Relaxed crystal structures

TiTe (P63/mmc), relaxed in PBEsol:
{"group": "P6_3/mmc", "cell": {"a": 3.607, "c": 7.231}, "sites": [["Ti", "2a", 0, 0, 0], ["Te", "2c", "1/3", "2/3", 0.25]]}

Sc2Ti3Te4 (C2/m), relaxed in PBEsol:
{"group": "I2/m", "cell": {"a": 10.14, "b": 3.79, "c": 10.665, "beta": 86.96}, "sites": [["Ti", "2a", 0, 0, 0], ["Sc", "4i", 0.2984, 0, 0.3842], ["Ti", "4i", 0.6296, 0, 0.3198], ["Te", "4i", 0.0498, 0, 0.2632], ["Te", "4i", 0.7155, 0, 0.0695]]}

Ti2Te (C2/m), relaxed in PBEsol:
{"group": "C2/m", "cell": {"a": 14.078, "b": 3.593, "c": 9.349, "beta": 90.32}, "sites": [["Ti", "4i", 0.2331, 0, 0.8919], ["Ti", "4i", 0.2902, 0, 0.3712], ["Ti", "4i", 0.0992, 0, 0.1352], ["Ti", "4i", 0.4197, 0, 0.0834], ["Te", "4i", 0.3548, 0, 0.6461], ["Te", "4i", 0.0705, 0, 0.6923]]}

TlTi5Te3 (Cm), relaxed in PBEsol:
{"group": "Im", "cell": {"a": 9.74, "b": 3.691, "c": 10.433, "beta": 88.75}, "sites": [["Ti", "2a", 0, 0, 0], ["Ti", "2a", 0.3209, 0, 0.3897], ["Ti", "2a", 0.6862, 0, 0.6095], ["Ti", "2a", 0.6399, 0, 0.3077], ["Ti", "2a", 0.3642, 0, 0.6731], ["Tl", "2a", 0.0604, 0, 0.2811], ["Te", "2a", 0.9442, 0, 0.7278], ["Te", "2a", 0.7045, 0, 0.0511], ["Te", "2a", 0.2956, 0, 0.938]]}

ScTiTe2 (P-3m1), relaxed in PBEsol:
{"group": "P-3m1", "cell": {"a": 3.77, "c": 7.256}, "sites": [["Ti", "1a", 0, 0, 0], ["Sc", "1b", 0, 0, 0.5], ["Te", "2d", "1/3", "2/3", 0.2383]]}
